Relaxed structures: P6/mmm NbB2(0001) on F-43m SiC(111)B

4 cells of NbB2(0001) on 4 of SiC(111)B, with [2-1-10] along [10-1]; the film is strained by −0.7% and −0.7% in the plane and +0.8% along its normal. The learned potential PET-MAD placed the film on the substrate, for up to three pairs of terminations. DFT then relaxed up to 6 Å on each side of the interface, with the rest of the substrate held and the rest of the film rigid, and the same atoms of each slab alone.

The interface (32 B, 36 C, 16 Nb and 36 Si atoms), relaxed in r2SCAN+rVV10:
120
Lattice="6.1523 0 0 -3.0762 5.3281 0 0 0 48" pbc="T T F"
C 3.077 1.777 6.64
Si 0.002 3.551 7.282
Si 1.597 0.923 7.531
Si 4.556 0.923 7.532
Si 3.076 3.485 7.529
C 0 1.791 7.989
C -1.524 4.432 7.984
C 1.525 4.432 7.987
C 3.077 1.776 8.344
Si 0 1.783 9.963
Si -1.533 4.436 9.96
Si 1.532 4.436 9.962
Si 3.076 1.774 10.12
C 6.152 0 10.567
C -1.523 2.673 10.614
C 1.521 2.672 10.614
C -0.001 5.307 10.614
Si 0 0 12.502
Si 3.076 0 12.502
Si -1.538 2.664 12.502
Si 1.538 2.664 12.502
C 1.538 0.888 13.13
C 4.614 0.888 13.13
C 0 3.552 13.13
C 3.076 3.552 13.13
Si 1.538 0.888 15.013
Si 4.614 0.888 15.013
Si 0 3.552 15.013
Si 3.076 3.552 15.013
C 0 1.776 15.641
C 3.076 1.776 15.641
C -1.538 4.44 15.641
C 1.538 4.44 15.641
Si 0 1.776 17.525
Si 3.076 1.776 17.525
Si -1.538 4.44 17.525
Si 1.538 4.44 17.525
C 0 0 18.153
C 3.076 0 18.153
C -1.538 2.664 18.153
C 1.538 2.664 18.153
Si 0 0 20.037
Si 3.076 0 20.037
Si -1.538 2.664 20.037
Si 1.538 2.664 20.037
C 1.538 0.888 20.665
C 4.614 0.888 20.665
C 0 3.552 20.665
C 3.076 3.552 20.665
Si 1.538 0.888 22.548
Si 4.614 0.888 22.548
Si 0 3.552 22.548
Si 3.076 3.552 22.548
C 0 1.778 23.172
C 3.075 1.776 23.198
C -1.537 4.439 23.172
C 1.536 4.439 23.172
Si -0.002 1.786 25.049
Si -1.532 4.437 25.048
Si 1.529 4.438 25.049
Si 3.075 1.778 25.101
C -0.001 0.001 25.642
C -1.525 2.674 25.699
C 1.52 2.675 25.7
C -0.001 5.313 25.699
Si 0 0.001 27.489
Si -1.462 2.715 27.599
Si 1.464 2.708 27.601
Si -0.005 5.24 27.598
C 1.527 0.886 28.163
C 4.623 0.884 28.164
C 3.074 3.565 28.163
Nb 0 1.818 29.707
Nb -1.497 4.418 29.703
Nb 1.503 4.422 29.708
Nb 3.082 1.774 29.781
B 1.548 0.891 31.349
B 3.08 3.545 31.349
B 0.002 3.553 31.309
B -3.071 5.327 31.313
B 4.61 0.892 31.351
B -1.531 2.668 31.383
B 1.538 2.666 31.387
B 0.002 5.323 31.383
Nb 0.001 1.767 33.036
Nb 3.084 1.774 33.02
Nb -1.543 4.445 33.038
Nb 1.548 4.447 33.036
B 0.002 0.001 34.701
B 3.078 0.001 34.701
B 1.54 0.889 34.701
B 4.617 0.889 34.701
B -1.536 2.665 34.701
B 1.54 2.665 34.701
B 0.002 3.553 34.701
B 3.078 3.553 34.701
Nb 0.002 1.777 36.373
Nb 3.078 1.777 36.373
Nb -1.536 4.441 36.373
Nb 1.54 4.441 36.373
B 1.54 0.887 38.038
B 4.616 0.887 38.038
B -1.537 2.663 38.038
B 1.539 2.663 38.038
B 0.002 3.551 38.038
B 3.078 3.551 38.038
B -3.075 5.327 38.038
B 0.001 5.327 38.038
Nb 0.001 1.773 39.717
Nb 3.077 1.773 39.717
Nb -1.537 4.437 39.717
Nb 1.539 4.437 39.717
B 1.54 0.885 41.36
B 4.616 0.885 41.36
B 1.539 2.66 41.36
B 4.615 2.66 41.36
B 0.002 3.55 41.36
B 3.078 3.55 41.36
B 0.001 5.324 41.36
B 3.077 5.324 41.36

The slab of F-43m SiC(111)B alone (36 C and 36 Si atoms), relaxed in r2SCAN+rVV10:
72
Lattice="6.1523 0 0 -3.0762 5.3281 0 0 0 34.56" pbc="T T F"
C 3.077 1.777 6.556
Si 0.002 3.551 7.199
Si 1.597 0.923 7.448
Si 4.556 0.923 7.449
Si 3.076 3.485 7.446
C 0 1.791 7.906
C -1.524 4.432 7.901
C 1.525 4.432 7.904
C 3.077 1.776 8.261
Si 0 1.783 9.879
Si -1.533 4.436 9.877
Si 1.532 4.436 9.879
Si 3.076 1.774 10.037
C 6.152 0 10.484
C -1.523 2.673 10.531
C 1.521 2.672 10.53
C -0.001 5.307 10.531
Si 0 0 12.419
Si 3.076 0 12.419
Si -1.538 2.664 12.419
Si 1.538 2.664 12.419
C 1.538 0.888 13.047
C 4.614 0.888 13.047
C 0 3.552 13.047
C 3.076 3.552 13.047
Si 1.538 0.888 14.93
Si 4.614 0.888 14.93
Si 0 3.552 14.93
Si 3.076 3.552 14.93
C 0 1.776 15.558
C 3.076 1.776 15.558
C -1.538 4.44 15.558
C 1.538 4.44 15.558
Si 0 1.776 17.442
Si 3.076 1.776 17.442
Si -1.538 4.44 17.442
Si 1.538 4.44 17.442
C 0 0 18.07
C 3.076 0 18.07
C -1.538 2.664 18.07
C 1.538 2.664 18.07
Si 0 0 19.954
Si 3.076 0 19.954
Si -1.538 2.664 19.954
Si 1.538 2.664 19.954
C 1.538 0.888 20.582
C 4.614 0.888 20.582
C 0 3.552 20.582
C 3.076 3.552 20.582
Si 1.538 0.888 22.465
Si 4.614 0.888 22.465
Si 0 3.552 22.465
Si 3.076 3.552 22.465
C 0 1.781 23.081
C 3.076 1.776 23.097
C -1.534 4.438 23.081
C 1.534 4.438 23.081
Si 0 1.765 24.977
Si 3.076 1.777 24.998
Si -1.549 4.447 24.977
Si 1.548 4.447 24.977
C 0 0 25.554
C -1.514 2.679 25.606
C 1.514 2.678 25.606
C 0 5.301 25.606
Si -0.001 0.001 27.471
Si 3.075 0.259 27.498
Si 1.76 2.536 27.499
Si 4.39 2.536 27.498
C 1.495 0.864 28.036
C 4.656 0.864 28.035
C 3.075 3.602 28.035

The strained slab of P6/mmm NbB2(0001) alone (32 B and 16 Nb atoms), relaxed in r2SCAN+rVV10:
48
Lattice="6.1523 0 0 -3.0762 5.3281 0 0 0 25.6" pbc="T T F"
Nb 0 1.779 7.063
Nb 3.076 1.779 7.063
Nb -1.538 4.443 7.063
Nb 1.538 4.443 7.063
B 0.001 0.003 8.561
B 3.077 0.003 8.561
B 1.538 0.891 8.561
B 4.614 0.891 8.561
B -1.538 2.667 8.561
B 1.539 2.667 8.561
B 0 3.555 8.561
B 3.076 3.555 8.561
Nb 0 1.779 10.243
Nb 3.076 1.779 10.243
Nb -1.538 4.444 10.243
Nb 1.538 4.444 10.243
B 0 0.003 11.913
B 3.076 0.003 11.913
B 1.538 0.891 11.913
B 4.615 0.891 11.913
B -1.538 2.667 11.913
B 1.538 2.667 11.913
B 0 3.555 11.913
B 3.076 3.555 11.913
Nb 0 1.779 13.585
Nb 3.077 1.779 13.585
Nb -1.538 4.443 13.585
Nb 1.538 4.443 13.585
B -0.001 0.002 15.25
B 3.075 0.002 15.25
B 1.538 0.889 15.251
B 4.614 0.889 15.251
B -1.539 2.666 15.25
B 1.537 2.666 15.25
B 0 3.554 15.251
B 3.076 3.554 15.251
Nb -0.001 1.776 16.929
Nb 3.075 1.776 16.929
Nb -1.539 4.44 16.929
Nb 1.537 4.44 16.929
B 1.538 0.888 18.572
B 4.614 0.888 18.572
B 1.537 2.663 18.572
B 4.613 2.663 18.572
B 0 3.552 18.572
B 3.076 3.552 18.572
B -0.001 5.327 18.572
B 3.075 5.327 18.572
